Relaxed crystal structures

TbMoO4Cl (C2/m), relaxed in r2SCAN:
{"group": "C2/m", "cell": {"a": 10.258, "b": 7.259, "c": 6.849, "beta": 107.21}, "sites": [["Tb", "4i", 0.2227, 0, 0.1116], ["Mo", "4i", 0.3626, 0, 0.7319], ["O", "4i", 0.2953, 0, 0.4669], ["O", "4i", 0.4589, 0, 0.2012], ["O", "8j", 0.1991, 0.3111, 0.1529], ["Cl", "4i", 0.0097, 0, 0.7634]]}

YWO4Cl (C2/m), relaxed in r2SCAN:
{"group": "C2/m", "cell": {"a": 10.269, "b": 7.261, "c": 6.873, "beta": 107.57}, "sites": [["Y", "4i", 0.2227, 0, 0.1155], ["W", "4i", 0.3632, 0, 0.7336], ["O", "4i", 0.2968, 0, 0.4661], ["O", "4i", 0.4562, 0, 0.1946], ["O", "8j", 0.2, 0.3092, 0.1555], ["Cl", "4i", 0.0108, 0, 0.7652]]}

LuWO4Cl (P-1), relaxed in r2SCAN:
{"group": "P-1", "cell": {"a": 5.913, "b": 7.21, "c": 6.877, "alpha": 93.97, "beta": 103.08, "gamma": 121.43}, "sites": [["Lu", "2i", 0.4423, 0.2008, 0.1315], ["W", "2i", 0.7368, 0.3562, 0.7357], ["O", "2i", 0.6109, 0.2525, 0.4685], ["O", "2i", 0.8941, 0.4746, 0.1884], ["O", "2i", 0.388, 0.4792, 0.2003], ["O", "2i", 0.3964, 0.8707, 0.1316], ["Cl", "2i", 0.0311, 0.033, 0.7711]]}

Th(AsO4)Cl (C2/m), relaxed in r2SCAN:
{"group": "C2/m", "cell": {"a": 10.194, "b": 7.202, "c": 6.814, "beta": 105.16}, "sites": [["Th", "4i", 0.2359, 0, 0.1419], ["As", "4i", 0.3637, 0, 0.7324], ["O", "4i", 0.2829, 0, 0.4866], ["O", "4i", 0.4686, 0, 0.2291], ["O", "8j", 0.19, 0.3206, 0.1428], ["Cl", "4i", 0.0208, 0, 0.7676]]}

ThTaO4Cl (C2/m), relaxed in r2SCAN:
{"group": "C2/m", "cell": {"a": 10.725, "b": 7.392, "c": 7.066, "beta": 108.08}, "sites": [["Th", "4i", 0.2328, 0, 0.1245], ["Ta", "4i", 0.3651, 0, 0.7347], ["O", "4i", 0.2976, 0, 0.4627], ["O", "4i", 0.4545, 0, 0.188], ["O", "8j", 0.2029, 0.3108, 0.1515], ["Cl", "4i", 0.0082, 0, 0.7663]]}

Hf(AsO4)Cl (C2/m), relaxed in r2SCAN:
{"group": "C2/m", "cell": {"a": 9.614, "b": 6.615, "c": 6.374, "beta": 106.11}, "sites": [["Hf", "4i", 0.2343, 0, 0.122], ["As", "4i", 0.3639, 0, 0.7193], ["O", "4i", 0.2703, 0, 0.4606], ["O", "4i", 0.4585, 0, 0.2359], ["O", "8j", 0.1948, 0.3135, 0.1378], ["Cl", "4i", 0.0177, 0, 0.7731]]}

HfTaO4Cl (P-1), no spin, relaxed in r2SCAN:
{"group": "P-1", "cell": {"a": 5.93, "b": 6.66, "c": 6.652, "alpha": 98.9, "beta": 97.53, "gamma": 115.28}, "sites": [["Hf", "2i", 0.5314, 0.2097, 0.197], ["Ta", "2i", 0.7586, 0.3732, 0.7887], ["O", "2i", 0.6933, 0.3001, 0.4995], ["O", "2i", 0.8751, 0.4179, 0.1318], ["O", "2i", 0.3791, 0.4265, 0.1794], ["O", "2i", 0.5157, 0.8846, 0.1391], ["Cl", "2i", -0.0902, 0.0497, 0.7515]]}

ThTaO4Cl (P-1), relaxed in r2SCAN:
{"group": "P-1", "cell": {"a": 6.399, "b": 7.214, "c": 6.825, "alpha": 90.52, "beta": 107.85, "gamma": 119.42}, "sites": [["Th", "2i", 0.4796, 0.2307, 0.1297], ["Ta", "2i", 0.7549, 0.3569, 0.7691], ["O", "2i", 0.6556, 0.3165, 0.4827], ["O", "2i", 0.8954, 0.4054, 0.1341], ["O", "2i", 0.4171, 0.5162, 0.1704], ["O", "2i", 0.4837, 0.9151, 0.1722], ["Cl", "2i", 0.9739, 0.1084, 0.7749]]}

ThTaO4Cl (P21/m), relaxed in r2SCAN:
{"group": "P2_1/m", "cell": {"a": 10.109, "b": 3.811, "c": 6.127, "beta": 108.49}, "sites": [["Th", "2e", 0.2595, 0.25, 0.839], ["Ta", "2e", 0.1535, 0.75, 0.3], ["O", "2e", 0.967, 0.75, 0.1558], ["O", "2e", 0.1686, 0.75, 0.6255], ["O", "2e", 0.2525, 0.75, 0.0764], ["O", "2e", 0.2037, 0.25, 0.3702], ["Cl", "2e", 0.474, 0.75, 0.7577]]}

Hf(AsO4)Cl (C2/c), relaxed in r2SCAN:
{"group": "C2/c", "cell": {"a": 8.007, "b": 7.944, "c": 8.967, "beta": 122.71}, "sites": [["Hf", "4b", 0, 0.5, 0], ["As", "4e", 0, 0.1477, 0.25], ["O", "8f", 0.1999, 0.0241, 0.3607], ["O", "8f", 0.0229, 0.2716, 0.1102], ["Cl", "4e", 0, 0.6479, 0.25]]}

Hf(AsO4)Cl (P4/n), relaxed in r2SCAN:
{"group": "P4/n", "origin": 2, "cell": {"a": 6.709, "c": 5.187}, "sites": [["Hf", "2c", 0.25, 0.25, 0.262], ["As", "2b", 0.25, 0.75, 0.5], ["O", "8g", 0.2606, 0.5481, 0.3105], ["Cl", "2c", 0.25, 0.25, 0.7953]]}

Hf(AsO4)Cl (P-1), relaxed in r2SCAN:
{"group": "P-1", "cell": {"a": 5.689, "b": 5.576, "c": 8.936, "alpha": 109.97, "beta": 115.46, "gamma": 89.56}, "sites": [["Hf", "1e", 0.5, 0.5, 0], ["Hf", "1h", 0.5, 0.5, 0.5], ["As", "2i", 0.8468, 0.1387, 0.2701], ["O", "2i", 0.1747, 0.2279, 0.3875], ["O", "2i", 0.7821, 0.8161, 0.1741], ["O", "2i", 0.7302, 0.2719, 0.1146], ["O", "2i", 0.6969, 0.2363, 0.4018], ["Cl", "2i", 0.3083, 0.6002, 0.2187]]}

Hf(AsO4)Cl (P-1), relaxed in r2SCAN:
{"group": "P-1", "cell": {"a": 5.687, "b": 5.934, "c": 6.825, "alpha": 97.69, "beta": 93.33, "gamma": 110.06}, "sites": [["Hf", "2i", 0.6563, 0.2125, 0.2189], ["As", "2i", 0.7105, 0.3896, 0.7508], ["O", "2i", 0.6228, 0.2662, 0.5112], ["O", "2i", 0.9741, 0.4907, 0.211], ["O", "2i", 0.4259, 0.4104, 0.18], ["O", "2i", 0.3757, 0.8458, 0.1115], ["Cl", "2i", 1.0833, 0.0214, 0.7385]]}
